Relaxed crystal structures

ZrAl3 (I4/mmm), relaxed in PBE:
{"group": "I4/mmm", "cell": {"a": 4.016, "c": 17.326}, "sites": [["Zr", "4e", 0, 0, 0.1189], ["Al", "4c", 0, 0.5, 0], ["Al", "4d", 0, 0.5, 0.25], ["Al", "4e", 0, 0, 0.3748]]}

OsAl2 (P6222), no spin, relaxed in PBE:
{"group": "P6_222", "cell": {"a": 4.685, "c": 6.695}, "sites": [["Os", "3d", 0.5, 0, 0.5], ["Al", "6j", 0.1681, 0.3362, 0.5]]}

Ta2Al (Cmmm), relaxed in PBE:
{"group": "Cmmm", "cell": {"a": 5.165, "b": 19.218, "c": 5.204}, "sites": [["Ta", "8n", 0, 0.3649, 0.244], ["Ta", "4h", 0.2496, 0, 0.5], ["Ta", "4i", 0, 0.0705, 0], ["Ta", "4i", 0, 0.2153, 0], ["Al", "2b", 0.5, 0, 0], ["Al", "4j", 0, 0.1279, 0.5], ["Al", "4f", 0.25, 0.25, 0.5]]}

W2Al (P-3m1), no spin, relaxed in PBE:
{"group": "P-3m1", "cell": {"a": 4.462, "c": 2.737}, "sites": [["Al", "1a", 0, 0, 0], ["W", "2d", "1/3", "2/3", 0.366]]}

TaWAl (P3m1), relaxed in PBE:
{"group": "P3m1", "cell": {"a": 4.554, "c": 2.781}, "sites": [["Al", "1a", 0, 0, 0], ["Ta", "1b", "1/3", "2/3", 0.3836], ["W", "1c", "2/3", "1/3", 0.6811]]}

Ta2W8Al5 (Cmmm), no spin, relaxed in PBE:
{"group": "Cmmm", "cell": {"a": 5.025, "b": 18.651, "c": 5.039}, "sites": [["W", "8n", 0, 0.3673, 0.2504], ["W", "4h", 0.25, 0, 0.5], ["W", "4i", 0, 0.0682, 0], ["Ta", "4i", 0, 0.2114, 0], ["Al", "2b", 0.5, 0, 0], ["Al", "4j", 0, 0.1272, 0.5], ["Al", "4f", 0.25, 0.25, 0.5]]}

Ta8W2Al5 (Cmmm), relaxed in PBE:
{"group": "Cmmm", "cell": {"a": 5.141, "b": 19.014, "c": 5.162}, "sites": [["Ta", "8n", 0, 0.3668, 0.2456], ["W", "4h", 0.2493, 0, 0.5], ["Ta", "4i", 0, 0.069, 0], ["Ta", "4i", 0, 0.2142, 0], ["Al", "2b", 0.5, 0, 0], ["Al", "4j", 0, 0.1258, 0.5], ["Al", "4f", 0.25, 0.25, 0.5]]}

Ta6W4Al5 (Cmmm), relaxed in PBE:
{"group": "Cmmm", "cell": {"a": 5.095, "b": 18.9, "c": 5.122}, "sites": [["Ta", "8n", 0, 0.3674, 0.2466], ["W", "4h", 0.25, 0, 0.5], ["W", "4i", 0, 0.0679, 0], ["Ta", "4i", 0, 0.2127, 0], ["Al", "2b", 0.5, 0, 0], ["Al", "4j", 0, 0.1258, 0.5], ["Al", "4f", 0.25, 0.25, 0.5]]}

Hf4Al3 (P6/mmm), relaxed in PBE:
{"group": "P6/mmm", "cell": {"a": 5.358, "c": 5.435}, "sites": [["Hf", "2e", 0, 0, 0.2591], ["Hf", "2d", "1/3", "2/3", 0.5], ["Al", "3f", 0.5, 0, 0]]}
